Crystal record: LiAgCuSe2 (C2/m)

The formula and the starting structure were drawn at random, so another structure may well be more stable.

How was it computed?
We optimised the atoms and lattice with plane-wave PBEsol in Quantum ESPRESSO, keeping the symmetry. For comparison we relaxed it with the machine-learned potential SevenNet-0.

Computing times, on virtual CPUs of a shared server
Method | k-points | One run
PBEsol (Quantum ESPRESSO) | 8×8×9 | 2.6 min on 8 CPUs
LAK (VASP) | 8×8×9 | not given
SevenNet-0 | n/a | under 1 s on 1 CPU
One run is the wall time to compute the 5-atom cell from scratch, at fixed geometry with those k-points, plus any analysis of its bands, orbitals and charges, which differs between methods.

A machine-learned potential finds that this structure, once disturbed, distorts and gains at least 122 meV per atom. The density of states is a broadened average over interpolated bands, and can be 20% or more from the value at the Fermi level itself.

Where are the atoms?
The crystal is monoclinic (C2/m). Its primitive cell in fractional coordinates:
a, b, c = 5.006, 5.006, 5.341 Å; α, β, γ = 117.42°, 117.42°, 83.96°
Li 0 0 0.5
Cu 0.5 0.5 0.5
Se 0 0.5 0.5
Se 0.5 0 0.5
Ag 0.5 0.5 0

What does the calculation predict?
Property | Method and value
Formation energy (eV/atom) | PBEsol gives −0.204, SevenNet-0 gives −0.260
Volume per atom (Å³) | PBEsol gives 20.90, SevenNet-0 gives 22.21
Bulk modulus (GPa) | SevenNet-0 gives 45
Density of states at E_F (states/eV per atom) | PBEsol gives 0.31

It has no band gap in PBEsol.

What is known of its stability?
At 0 K, SevenNet-0 finds it unstable, with imaginary vibration at the zone centre (down to 36i cm⁻¹).